Relaxed structures: P4/mbm V3B2(110) on P6/mmm LaZn5(10-10)

4 cells of V3B2(110) on 4 of LaZn5(10-10), with [1-11] along [0001]; the film is strained by −2.5% and −4.0% in the plane and +1.8% along its normal. The learned potential PET-MAD placed the film on the substrate, for up to three pairs of terminations. DFT then relaxed up to 6 Å on each side of the interface, with the rest of the substrate held and the rest of the film rigid, and the same atoms of each slab alone.

The interface (48 B, 12 La, 72 V and 60 Zn atoms), relaxed in r2SCAN+rVV10:
192
Lattice="-8.3659 0 0 -4.1829 -10.8196 0 0 0 38.4" pbc="T T F"
La -8.368 -8.114 6.678
La -4.185 -8.114 6.678
La -8.368 -2.705 6.678
La -4.185 -2.705 6.678
Zn -6.278 -5.409 6.768
Zn -2.095 -5.409 6.768
Zn -6.278 0.001 6.768
Zn -2.095 0.001 6.768
Zn -8.37 -10.818 8.217
Zn -4.187 -10.818 8.217
Zn -8.37 -5.408 8.217
Zn -4.187 -5.408 8.217
Zn -10.461 -9.432 8.99
Zn -6.278 -9.432 8.99
Zn -10.46 -6.799 8.987
Zn -6.278 -6.799 8.987
Zn -6.278 -4.023 8.99
Zn -2.095 -4.023 8.99
Zn -6.278 -1.39 8.987
Zn -2.095 -1.39 8.987
Zn -8.369 -8.116 9.775
Zn -4.186 -8.116 9.775
Zn -8.369 -2.706 9.775
Zn -4.186 -2.706 9.775
Zn -10.46 -8.118 11.313
Zn -6.277 -8.118 11.313
La -8.364 -5.41 11.306
La -4.181 -5.41 11.306
Zn -6.277 -2.708 11.313
Zn -2.094 -2.708 11.313
La -8.364 0 11.306
La -4.181 0 11.306
Zn -8.366 -8.115 12.832
Zn -4.183 -8.115 12.832
Zn -8.366 -2.705 12.832
Zn -4.183 -2.705 12.832
Zn -10.457 -9.467 13.612
Zn -6.274 -9.467 13.612
Zn -10.457 -6.762 13.612
Zn -6.274 -6.762 13.612
Zn -6.274 -4.057 13.612
Zn -2.091 -4.057 13.612
Zn -6.274 -1.353 13.612
Zn -2.091 -1.353 13.612
Zn -4.192 -0.054 14.341
Zn -8.404 -5.41 14.447
Zn -4.182 -5.335 14.351
Zn -8.318 -0.023 14.453
La -8.391 -8.241 15.847
La -4.173 -8.024 15.792
Zn -6.224 -5.42 15.907
La -4.166 -2.678 15.934
Zn -2.15 -0.015 15.917
Zn -2.196 -5.343 15.992
La -8.348 -2.708 16.032
Zn -6.14 -0.109 16.076
Zn -4.126 -10.67 17.301
Zn -8.436 -5.556 17.277
Zn -4.061 -5.407 17.834
Zn -8.528 -10.781 18.103
Zn -6.135 -6.78 18.142
Zn -6.436 -9.49 18.161
Zn -6.22 -4.204 18.187
Zn -2.301 -3.749 18.22
Zn -2.134 -1.304 18.17
Zn -5.966 -1.776 18.286
Zn -4.275 -8.527 18.654
Zn -10.52 -6.69 18.726
Zn -8.316 -7.61 18.759
Zn -10.442 -9.42 18.891
Zn -8.15 -1.444 19.137
Zn -8.503 -4.012 19.168
V -4.058 -2.743 20.127
V -5.098 -5.465 20.335
V -6.171 -8.159 20.394
V -2.945 -0.082 20.386
V -4.776 -10.218 20.71
V -7.464 -6.074 20.723
V -2.638 -4.82 20.702
V -6.462 -3.351 20.717
V -1.653 -2.174 20.736
V -5.443 -0.685 20.702
V -8.541 -8.935 20.785
V -3.716 -7.475 20.799
V -10.873 -9.514 21.546
V -9.751 -6.844 21.483
V -8.751 -4.115 21.611
V -7.698 -1.407 21.587
B -5.61 -6.804 21.949
B -4.557 -4.086 21.876
B -3.537 -1.446 21.899
B -6.643 -9.537 21.963
V -3.783 -5.94 22.844
V -6.386 -4.974 22.846
V -2.736 -3.257 22.839
V -5.348 -2.278 22.839
B -12.197 -10.567 22.89
V -8.482 -10.407 22.856
V -4.829 -8.65 22.863
B -9.488 -8.481 22.883
B -11.126 -7.854 22.886
V -7.426 -7.695 22.863
B -8.439 -5.792 22.883
B -10.094 -5.191 22.87
B -7.398 -3.066 22.9
B -9.049 -2.453 22.903
V -1.698 -0.551 22.854
B -6.356 -0.353 22.884
B -4.563 -4.108 23.736
B -3.52 -1.423 23.743
B -6.655 -9.531 23.766
B -5.606 -6.812 23.76
V -10.839 -9.522 24.367
V -9.788 -6.825 24.364
V -8.749 -4.12 24.369
V -7.699 -1.41 24.373
V -4.828 -10.201 24.919
V -8.482 -8.853 24.918
V -3.779 -7.491 24.917
V -7.434 -6.147 24.917
V -2.736 -4.792 24.909
V -6.388 -3.441 24.914
V -1.694 -2.088 24.916
V -5.345 -0.739 24.912
V -6.13 -8.173 25.492
V -5.084 -5.466 25.488
V -4.04 -2.765 25.483
V -2.997 -0.062 25.491
B -10.314 -8.174 26.078
B -9.268 -5.469 26.078
B -8.222 -2.764 26.078
B -7.176 -0.059 26.078
V -9.532 -10.013 26.972
B -5.836 -9.828 26.971
B -7.472 -9.224 26.971
V -3.777 -9.041 26.973
V -8.486 -7.308 26.972
B -4.791 -7.123 26.971
B -6.426 -6.519 26.971
V -2.732 -6.336 26.973
V -7.441 -4.603 26.972
B -3.745 -4.418 26.971
B -5.381 -3.814 26.971
V -1.686 -3.631 26.973
V -6.395 -1.898 26.972
B -2.699 -1.714 26.971
B -4.335 -1.109 26.971
V -0.64 -0.926 26.973
B -10.314 -8.174 27.88
B -9.268 -5.469 27.88
B -8.222 -2.764 27.88
B -7.177 -0.059 27.88
V -6.132 -8.174 28.438
V -5.086 -5.469 28.438
V -4.041 -2.764 28.438
V -2.995 -0.06 28.438
V -4.834 -10.202 29.017
V -8.474 -8.855 29.016
V -3.789 -7.497 29.017
V -7.429 -6.15 29.016
V -2.743 -4.792 29.017
V -6.383 -3.445 29.016
V -1.697 -2.087 29.017
V -5.337 -0.74 29.016
V -10.838 -9.527 29.623
V -9.792 -6.822 29.623
V -8.747 -4.117 29.623
V -7.701 -1.412 29.623
B -6.654 -9.526 30.127
B -5.609 -6.821 30.127
B -4.563 -4.116 30.127
B -3.517 -1.411 30.127
B -12.165 -10.583 30.952
B -9.509 -8.47 30.954
B -11.119 -7.878 30.952
B -8.464 -5.765 30.954
B -10.073 -5.173 30.952
B -7.418 -3.06 30.954
B -9.028 -2.468 30.952
B -6.372 -0.355 30.954
V -8.49 -10.385 31.149
V -4.822 -8.668 31.146
V -7.444 -7.68 31.149
V -3.777 -5.963 31.146
V -6.399 -4.976 31.149
V -2.731 -3.258 31.146
V -5.353 -2.271 31.149
V -1.685 -0.553 31.146
B -6.654 -9.528 31.822
B -5.608 -6.823 31.822
B -4.562 -4.119 31.822
B -3.517 -1.414 31.822

The strained slab of P4/mbm V3B2(110) alone (48 B and 72 V atoms), relaxed in r2SCAN+rVV10:
120
Lattice="-8.3659 0 0 -4.1829 -10.8196 0 0 0 25.6" pbc="T T F"
V -6.119 -8.176 7.065
V -5.073 -5.471 7.065
V -4.028 -2.766 7.065
V -2.982 -0.061 7.065
V -4.826 -10.205 7.464
V -8.457 -8.853 7.464
V -3.78 -7.5 7.464
V -7.412 -6.148 7.464
V -2.734 -4.795 7.464
V -6.366 -3.443 7.464
V -1.688 -2.09 7.464
V -5.32 -0.738 7.464
V -10.825 -9.529 8.161
V -9.779 -6.824 8.161
V -8.733 -4.119 8.161
V -7.688 -1.414 8.161
B -6.642 -9.529 8.659
B -5.596 -6.824 8.659
B -4.55 -4.119 8.659
B -3.505 -1.414 8.659
B -12.169 -10.579 9.543
B -9.48 -8.479 9.543
B -11.124 -7.874 9.543
B -8.434 -5.774 9.543
B -10.078 -5.169 9.543
B -7.389 -3.069 9.543
B -9.032 -2.464 9.543
B -6.343 -0.364 9.543
V -8.469 -10.398 9.558
V -4.814 -8.66 9.558
V -7.423 -7.693 9.558
V -3.769 -5.955 9.558
V -6.378 -4.988 9.558
V -2.723 -3.25 9.558
V -5.332 -2.283 9.558
V -1.677 -0.545 9.558
B -6.642 -9.529 10.473
B -5.596 -6.824 10.473
B -4.55 -4.119 10.473
B -3.505 -1.414 10.473
V -10.825 -9.529 11.033
V -9.779 -6.824 11.033
V -8.733 -4.119 11.033
V -7.688 -1.414 11.033
V -4.808 -10.206 11.602
V -8.476 -8.852 11.602
V -3.762 -7.501 11.602
V -7.43 -6.147 11.602
V -2.716 -4.796 11.602
V -6.385 -3.442 11.602
V -1.67 -2.091 11.602
V -5.339 -0.737 11.602
V -6.119 -8.176 12.189
V -5.073 -5.471 12.189
V -4.028 -2.766 12.19
V -2.982 -0.061 12.19
B -10.301 -8.176 12.763
B -9.256 -5.471 12.763
B -8.21 -2.766 12.763
B -7.164 -0.061 12.763
V -9.52 -10.015 13.657
B -5.824 -9.83 13.655
B -7.46 -9.226 13.655
V -3.765 -9.043 13.657
V -8.474 -7.31 13.657
B -4.778 -7.125 13.655
B -6.414 -6.521 13.655
V -2.719 -6.338 13.657
V -7.428 -4.605 13.657
B -3.732 -4.42 13.655
B -5.368 -3.816 13.655
V -1.673 -3.633 13.657
V -6.383 -1.9 13.657
B -2.687 -1.716 13.655
B -4.322 -1.111 13.655
V -0.628 -0.928 13.657
B -10.301 -8.176 14.565
B -9.256 -5.471 14.565
B -8.21 -2.766 14.565
B -7.164 -0.061 14.565
V -6.12 -8.176 15.122
V -5.074 -5.471 15.122
V -4.028 -2.767 15.122
V -2.982 -0.062 15.122
V -4.822 -10.204 15.701
V -8.462 -8.857 15.701
V -3.776 -7.499 15.701
V -7.416 -6.152 15.701
V -2.731 -4.794 15.701
V -6.371 -3.447 15.701
V -1.685 -2.089 15.701
V -5.325 -0.742 15.701
V -10.826 -9.529 16.308
V -9.78 -6.824 16.308
V -8.734 -4.119 16.308
V -7.688 -1.414 16.308
B -6.642 -9.528 16.811
B -5.596 -6.823 16.811
B -4.551 -4.118 16.811
B -3.505 -1.413 16.811
B -12.152 -10.585 17.637
B -9.497 -8.472 17.638
B -11.107 -7.88 17.637
B -8.451 -5.767 17.638
B -10.061 -5.175 17.637
B -7.405 -3.062 17.638
B -9.015 -2.47 17.637
B -6.36 -0.357 17.638
V -8.478 -10.387 17.834
V -4.81 -8.67 17.831
V -7.432 -7.682 17.834
V -3.764 -5.965 17.831
V -6.386 -4.978 17.834
V -2.719 -3.26 17.831
V -5.341 -2.273 17.834
V -1.673 -0.555 17.831
B -6.641 -9.53 18.506
B -5.596 -6.825 18.506
B -4.55 -4.121 18.506
B -3.504 -1.416 18.506

The interface (48 B, 12 La, 72 V and 60 Zn atoms), relaxed in r2SCAN+rVV10:
192
Lattice="-8.3659 0 0 -4.1829 -10.8196 0 0 0 38.4" pbc="T T F"
La -8.368 -8.114 6.556
La -4.185 -8.114 6.556
Zn -6.278 -5.409 6.645
Zn -2.095 -5.409 6.645
La -8.368 -2.705 6.556
La -4.185 -2.705 6.556
Zn -6.278 0.001 6.645
Zn -2.095 0.001 6.645
Zn -8.37 -10.818 8.094
Zn -4.187 -10.818 8.094
Zn -8.37 -5.408 8.094
Zn -4.187 -5.408 8.094
Zn -10.461 -9.432 8.867
Zn -6.278 -9.432 8.867
Zn -10.46 -6.799 8.864
Zn -6.278 -6.799 8.864
Zn -6.278 -4.023 8.867
Zn -2.095 -4.023 8.867
Zn -6.278 -1.39 8.864
Zn -2.095 -1.39 8.864
Zn -8.369 -8.116 9.653
Zn -4.186 -8.116 9.653
Zn -8.369 -2.706 9.653
Zn -4.186 -2.706 9.653
Zn -10.46 -8.118 11.19
Zn -6.277 -8.118 11.19
La -8.364 -5.41 11.183
La -4.181 -5.41 11.183
Zn -6.277 -2.708 11.19
Zn -2.094 -2.708 11.19
La -8.364 0 11.183
La -4.181 0 11.183
Zn -8.366 -8.115 12.709
Zn -4.183 -8.115 12.709
Zn -8.366 -2.705 12.709
Zn -4.183 -2.705 12.709
Zn -10.457 -9.467 13.49
Zn -6.274 -9.467 13.49
Zn -10.457 -6.762 13.49
Zn -6.274 -6.762 13.49
Zn -6.274 -4.057 13.49
Zn -2.091 -4.057 13.49
Zn -6.274 -1.353 13.49
Zn -2.091 -1.353 13.49
Zn -4.223 -10.768 14.226
Zn -8.409 -5.483 14.274
Zn -4.156 -5.444 14.276
Zn -8.326 -10.753 14.355
Zn -10.512 -10.743 15.728
Zn -6.313 -5.493 15.73
La -8.291 -2.684 15.664
La -4.241 -2.77 15.849
Zn -2.044 -0.18 15.835
La -4.206 -8.133 15.858
Zn -2.131 -5.425 15.912
La -8.345 -8.027 16.072
Zn -4.105 -0.024 17.283
Zn -4.474 -5.425 17.577
Zn -6.576 -3.978 17.638
Zn -0.312 -0.146 17.682
Zn -1.826 -2.647 17.818
Zn -6.304 -1.301 17.809
Zn -10.676 -9.484 17.936
Zn -10.449 -6.974 18.026
Zn -8.969 -4.965 17.962
Zn -6.031 -7.414 18.358
Zn -6.883 -9.84 19.11
Zn -3.778 -1.92 19.204
Zn -2.81 -4.183 19.486
Zn -4.522 -9.192 19.552
V -8.319 -7.76 19.618
Zn -3.843 -6.624 19.642
V -9.282 -10.648 19.721
V -7.047 -5.429 19.7
Zn -1.382 -1.168 19.719
V -6.097 -2.818 19.757
V -8.402 -3.359 20.28
V -7.299 -0.572 20.301
V -10.512 -8.643 20.411
V -9.56 -5.972 20.415
B -6.36 -8.598 20.877
B -4.287 -3.313 20.948
B -3.204 -0.541 20.875
B -5.353 -5.992 20.987
V -8.168 -9.537 21.713
B -8.15 -4.934 21.736
B -7.096 -2.238 21.706
B -8.708 -1.629 21.707
V -5.021 -1.441 21.723
V -5.563 -10.486 21.775
B -10.218 -10.335 21.754
B -11.845 -9.751 21.752
V -4.526 -7.815 21.826
B -9.191 -7.624 21.767
B -10.817 -7.039 21.84
V -7.161 -6.839 21.794
V -3.495 -5.128 21.82
B -9.764 -4.328 21.794
V -6.091 -4.152 21.802
V -2.438 -2.43 21.754
B -6.349 -8.684 22.673
B -5.308 -5.994 22.723
B -4.245 -3.278 22.696
B -3.19 -0.57 22.652
V -10.514 -8.7 23.25
V -8.427 -3.279 23.223
V -7.369 -0.586 23.207
V -9.475 -5.979 23.261
V -9.211 -10.724 23.802
V -4.509 -9.373 23.799
V -8.173 -8.019 23.81
V -3.464 -6.663 23.828
V -7.132 -5.306 23.826
V -2.414 -3.948 23.812
V -6.082 -2.6 23.807
V -1.369 -1.249 23.78
V -6.86 -10.044 24.385
V -5.818 -7.343 24.407
V -4.768 -4.63 24.407
V -3.719 -1.923 24.386
B -11.049 -10.048 24.955
B -9.999 -7.339 24.964
B -8.957 -4.626 24.961
B -7.913 -1.924 24.951
V -9.216 -9.178 25.867
B -5.521 -8.99 25.866
B -7.152 -8.389 25.866
V -3.459 -8.205 25.867
V -8.17 -6.473 25.867
B -4.475 -6.285 25.866
B -6.107 -5.685 25.866
V -2.413 -5.5 25.867
V -7.124 -3.768 25.867
B -3.429 -3.58 25.866
B -5.061 -2.98 25.866
V -1.368 -2.795 25.867
V -6.078 -1.063 25.867
B -2.384 -0.875 25.866
B -4.015 -0.275 25.866
V -0.322 -0.09 25.867
B -11.051 -10.04 26.763
B -10.005 -7.335 26.763
B -8.96 -4.63 26.763
B -7.914 -1.925 26.763
V -6.854 -10.046 27.319
V -5.809 -7.342 27.319
V -4.763 -4.637 27.319
V -3.717 -1.932 27.319
V -9.219 -10.718 27.884
V -4.507 -9.369 27.941
V -8.173 -8.013 27.884
V -3.461 -6.664 27.941
V -7.127 -5.308 27.884
V -2.415 -3.959 27.941
V -6.082 -2.603 27.884
V -1.369 -1.254 27.941
V -10.528 -8.687 28.467
V -9.482 -5.982 28.467
V -8.437 -3.277 28.467
V -7.391 -0.572 28.467
B -6.324 -8.699 29.023
B -5.279 -5.994 29.023
B -4.233 -3.289 29.023
B -3.187 -0.584 29.023
B -10.225 -10.344 29.929
V -8.18 -9.555 29.911
B -9.18 -7.639 29.929
V -7.134 -6.85 29.911
B -8.134 -4.934 29.929
V -6.088 -4.145 29.911
B -7.088 -2.229 29.929
V -5.043 -1.44 29.911
V -5.601 -10.519 30.046
B -11.863 -9.739 29.963
V -4.556 -7.814 30.046
B -10.817 -7.034 29.963
V -3.51 -5.109 30.046
B -9.772 -4.329 29.963
V -2.464 -2.404 30.046
B -8.726 -1.624 29.963
B -6.397 -8.67 30.755
B -5.351 -5.965 30.755
B -4.306 -3.26 30.755
B -3.26 -0.555 30.755
V -10.431 -8.72 31.295
V -9.386 -6.015 31.295
V -8.34 -3.31 31.295
V -7.294 -0.605 31.295
V -9.195 -10.751 31.927
V -8.149 -8.046 31.927
V -7.103 -5.341 31.927
V -6.057 -2.636 31.927

The strained slab of P4/mbm V3B2(110) alone (48 B and 72 V atoms), relaxed in r2SCAN+rVV10:
120
Lattice="-8.3659 0 0 -4.1829 -10.8196 0 0 0 25.6" pbc="T T F"
V -9.292 -10.702 6.678
V -8.248 -7.997 6.678
V -7.201 -5.292 6.678
V -6.156 -2.587 6.678
V -10.417 -8.734 7.306
V -9.372 -6.029 7.306
V -8.326 -3.324 7.306
V -7.28 -0.619 7.306
B -6.41 -8.678 7.916
B -5.364 -5.973 7.916
B -4.319 -3.268 7.916
B -3.273 -0.563 7.916
V -5.612 -10.524 8.641
V -4.567 -7.819 8.641
V -3.521 -5.114 8.641
V -2.475 -2.409 8.641
B -10.238 -10.348 8.707
B -11.866 -9.747 8.665
V -8.187 -9.56 8.729
B -9.192 -7.643 8.708
B -10.821 -7.042 8.665
V -7.142 -6.855 8.729
B -8.146 -4.938 8.707
B -9.775 -4.337 8.665
V -6.096 -4.15 8.729
B -7.101 -2.233 8.708
B -8.729 -1.632 8.665
V -5.05 -1.446 8.729
B -6.349 -8.699 9.649
B -5.303 -5.995 9.649
B -4.257 -3.29 9.649
B -3.212 -0.585 9.649
V -10.538 -8.693 10.168
V -9.492 -5.988 10.168
V -8.447 -3.283 10.168
V -7.401 -0.578 10.168
V -4.513 -9.373 10.723
V -3.467 -6.668 10.723
V -2.422 -3.963 10.723
V -1.376 -1.259 10.723
V -9.226 -10.725 10.756
V -8.18 -8.02 10.756
V -7.135 -5.315 10.756
V -6.089 -2.61 10.756
V -6.855 -10.054 11.334
V -5.81 -7.349 11.334
V -4.764 -4.644 11.334
V -3.718 -1.94 11.334
B -11.056 -10.048 11.891
B -10.01 -7.343 11.891
B -8.964 -4.638 11.891
B -7.918 -1.933 11.891
V -9.217 -9.187 12.801
B -5.523 -8.998 12.801
B -7.154 -8.398 12.8
V -3.461 -8.214 12.802
V -8.172 -6.482 12.801
B -4.477 -6.294 12.801
B -6.108 -5.693 12.8
V -2.415 -5.509 12.802
V -7.126 -3.777 12.801
B -3.431 -3.589 12.801
B -5.062 -2.989 12.8
V -1.369 -2.804 12.802
V -6.08 -1.072 12.801
B -2.385 -0.884 12.801
B -4.017 -0.284 12.8
V -0.324 -0.099 12.802
B -11.053 -10.049 13.697
B -10.007 -7.344 13.697
B -8.961 -4.639 13.697
B -7.916 -1.934 13.697
V -6.856 -10.055 14.254
V -5.811 -7.35 14.254
V -4.765 -4.645 14.254
V -3.719 -1.941 14.254
V -9.221 -10.727 14.818
V -8.175 -8.022 14.818
V -7.129 -5.317 14.818
V -6.083 -2.612 14.818
V -4.508 -9.378 14.875
V -3.462 -6.673 14.875
V -2.417 -3.968 14.875
V -1.371 -1.263 14.875
V -10.53 -8.696 15.402
V -9.484 -5.991 15.402
V -8.438 -3.286 15.402
V -7.392 -0.581 15.402
B -6.326 -8.708 15.957
B -5.28 -6.003 15.957
B -4.235 -3.298 15.957
B -3.189 -0.593 15.957
V -8.181 -9.564 16.846
V -7.136 -6.859 16.846
V -6.09 -4.154 16.846
V -5.044 -1.449 16.846
B -10.227 -10.352 16.863
B -11.865 -9.748 16.898
B -9.181 -7.648 16.863
B -10.819 -7.043 16.898
B -8.136 -4.943 16.863
B -9.773 -4.338 16.898
B -7.09 -2.238 16.863
B -8.728 -1.633 16.898
V -5.603 -10.528 16.981
V -4.557 -7.823 16.981
V -3.512 -5.118 16.981
V -2.466 -2.413 16.981
B -6.399 -8.678 17.689
B -5.353 -5.973 17.689
B -4.307 -3.269 17.689
B -3.261 -0.564 17.689
V -10.433 -8.729 18.229
V -9.387 -6.024 18.229
V -8.342 -3.319 18.229
V -7.296 -0.614 18.229
V -9.196 -10.76 18.861
V -8.151 -8.055 18.861
V -7.105 -5.35 18.861
V -6.059 -2.645 18.861

The interface (48 B, 12 La, 72 V and 60 Zn atoms), relaxed in r2SCAN+rVV10:
192
Lattice="-8.3659 0 0 -4.1829 -10.8196 0 0 0 38.4" pbc="T T F"
Zn -10.462 -9.543 6.696
Zn -6.279 -9.543 6.696
Zn -10.463 -6.693 6.699
Zn -6.28 -6.693 6.699
Zn -6.279 -4.133 6.696
Zn -2.096 -4.133 6.696
Zn -6.28 -1.283 6.699
Zn -2.097 -1.283 6.699
Zn -8.372 -8.12 7.049
Zn -4.189 -8.12 7.049
Zn -8.372 -2.71 7.049
Zn -4.189 -2.71 7.049
La -8.365 -5.413 8.709
La -4.182 -5.413 8.709
La -8.365 -0.003 8.709
La -4.182 -0.003 8.709
Zn -10.46 -8.117 8.87
Zn -6.277 -8.117 8.87
Zn -6.277 -2.708 8.87
Zn -2.094 -2.708 8.87
Zn -8.368 -8.118 10.336
Zn -4.185 -8.118 10.336
Zn -8.368 -2.708 10.336
Zn -4.185 -2.708 10.336
Zn -10.459 -9.479 11.11
Zn -6.276 -9.479 11.11
Zn -10.458 -6.749 11.104
Zn -6.275 -6.749 11.104
Zn -6.276 -4.069 11.11
Zn -2.093 -4.069 11.11
Zn -6.275 -1.339 11.104
Zn -2.092 -1.339 11.104
Zn -8.366 -5.41 11.85
Zn -4.183 -5.41 11.85
Zn -4.183 0 11.85
Zn 0 0 11.85
La -8.366 -8.115 13.412
La -4.183 -8.115 13.412
Zn -6.274 -5.41 13.412
Zn -2.091 -5.41 13.412
La -8.366 -2.705 13.412
La -4.183 -2.705 13.412
Zn -6.274 0 13.412
Zn -2.091 0 13.412
Zn -4.191 -10.778 14.943
Zn -8.428 -5.398 14.976
Zn -4.123 -5.456 15.078
Zn -8.358 -10.812 15.341
Zn -2.056 -1.495 15.423
Zn -6.301 -1.325 15.582
Zn -6.306 -9.422 15.658
Zn -6.305 -6.739 15.714
Zn -6.179 -4.133 15.696
Zn -10.52 -9.522 15.911
Zn -10.465 -6.759 15.92
Zn -2.166 -4.09 16.022
Zn -8.323 -2.915 16.434
Zn -8.447 -8.229 16.55
Zn -4.197 -8.172 16.474
Zn -3.846 -2.304 16.894
Zn -6.119 -2.58 17.648
Zn -6.295 -8.109 17.915
La -0.598 -0.436 17.946
La -8.297 -5.471 18.069
La -4.33 -5.396 18.369
Zn -10.249 -7.699 18.544
Zn -2.049 -3.253 18.659
Zn -4.037 -8.684 18.863
La -8.596 -10.352 18.976
Zn -7.844 -2.809 19.256
Zn -7.562 -7.523 19.936
Zn -5.474 -2.17 19.914
B -3.406 -7.354 20.312
B -2.373 -4.76 20.277
B -1.305 -1.986 20.282
B -4.474 -10.169 20.369
V -11.002 -9.306 21.11
V -5.288 -8.301 21.059
V -9.918 -6.602 21.086
V -3.183 -2.917 21.109
B -8.944 -8.581 21.232
B -6.248 -6.343 21.224
B -7.868 -5.778 21.191
V -8.945 -3.922 21.195
B -6.876 -3.197 21.239
V -7.826 -1.145 21.186
B -4.176 -1.004 21.242
B -5.785 -0.388 21.244
V -2.093 -0.214 21.236
B -7.332 -9.174 21.25
V -4.19 -5.622 21.28
B -5.249 -3.787 21.259
B -3.404 -7.484 22.049
B -1.316 -2.061 22.042
B -4.463 -10.144 22.086
B -2.373 -4.768 22.053
V -8.651 -10.19 22.639
V -7.607 -7.476 22.661
V -6.575 -4.779 22.662
V -5.526 -2.075 22.663
V -6.283 -9.496 23.23
V -9.962 -8.15 23.215
V -5.233 -6.805 23.226
V -8.927 -5.452 23.22
V -4.186 -4.098 23.236
V -7.882 -2.734 23.228
V -3.145 -1.399 23.219
V -6.829 -0.023 23.231
V -3.938 -8.82 23.779
V -2.883 -6.128 23.779
V -1.851 -3.416 23.778
V -0.802 -0.704 23.789
B -8.125 -8.827 24.375
B -7.081 -6.125 24.375
B -6.036 -3.419 24.377
B -4.988 -0.717 24.374
V -7.342 -10.665 25.28
B -12.015 -10.479 25.276
B -5.28 -9.877 25.276
V -9.95 -9.698 25.279
V -6.295 -7.958 25.275
B -10.964 -7.777 25.273
B -4.231 -7.173 25.274
V -8.907 -6.993 25.278
V -5.25 -5.255 25.283
B -9.921 -5.072 25.274
B -3.186 -4.471 25.274
V -7.862 -4.286 25.283
V -4.206 -2.549 25.274
B -8.878 -2.366 25.274
B -2.144 -1.764 25.271
V -6.817 -1.581 25.279
B -8.124 -8.828 26.186
B -7.078 -6.123 26.186
B -6.032 -3.418 26.186
B -4.987 -0.713 26.186
V -3.943 -8.828 26.746
V -2.897 -6.123 26.746
V -1.851 -3.418 26.746
V -0.806 -0.713 26.746
V -6.295 -9.505 27.323
V -9.954 -8.153 27.323
V -5.249 -6.8 27.323
V -8.908 -5.448 27.323
V -4.204 -4.095 27.323
V -7.862 -2.743 27.323
V -3.158 -1.391 27.323
V -6.816 -0.038 27.323
V -8.647 -10.181 27.887
V -7.601 -7.476 27.887
V -6.556 -4.771 27.887
V -5.51 -2.066 27.887
B -4.464 -10.18 28.46
B -3.419 -7.476 28.46
B -2.373 -4.771 28.46
B -1.327 -2.066 28.46
V -10.999 -9.315 29.36
B -7.306 -9.131 29.379
B -8.943 -8.525 29.378
V -5.25 -8.342 29.361
V -9.953 -6.611 29.36
B -6.26 -6.426 29.379
B -7.898 -5.82 29.378
V -4.204 -5.637 29.361
V -8.907 -3.906 29.36
B -5.214 -3.722 29.379
B -6.852 -3.115 29.378
V -3.159 -2.932 29.361
V -7.862 -1.201 29.36
B -4.169 -1.017 29.379
B -5.806 -0.411 29.378
V -2.113 -0.227 29.361
B -4.463 -10.182 30.262
B -3.417 -7.477 30.262
B -2.372 -4.772 30.262
B -1.326 -2.067 30.262
V -8.649 -10.181 30.76
V -7.603 -7.476 30.76
V -6.558 -4.771 30.76
V -5.512 -2.066 30.76
V -6.317 -9.499 31.489
V -9.931 -8.162 31.488
V -5.271 -6.794 31.489
V -8.885 -5.457 31.488
V -4.225 -4.09 31.489
V -7.839 -2.752 31.488
V -3.179 -1.385 31.489
V -6.793 -0.047 31.488
V -3.942 -8.829 31.848
V -2.897 -6.124 31.848
V -1.851 -3.42 31.848
V -0.805 -0.715 31.848
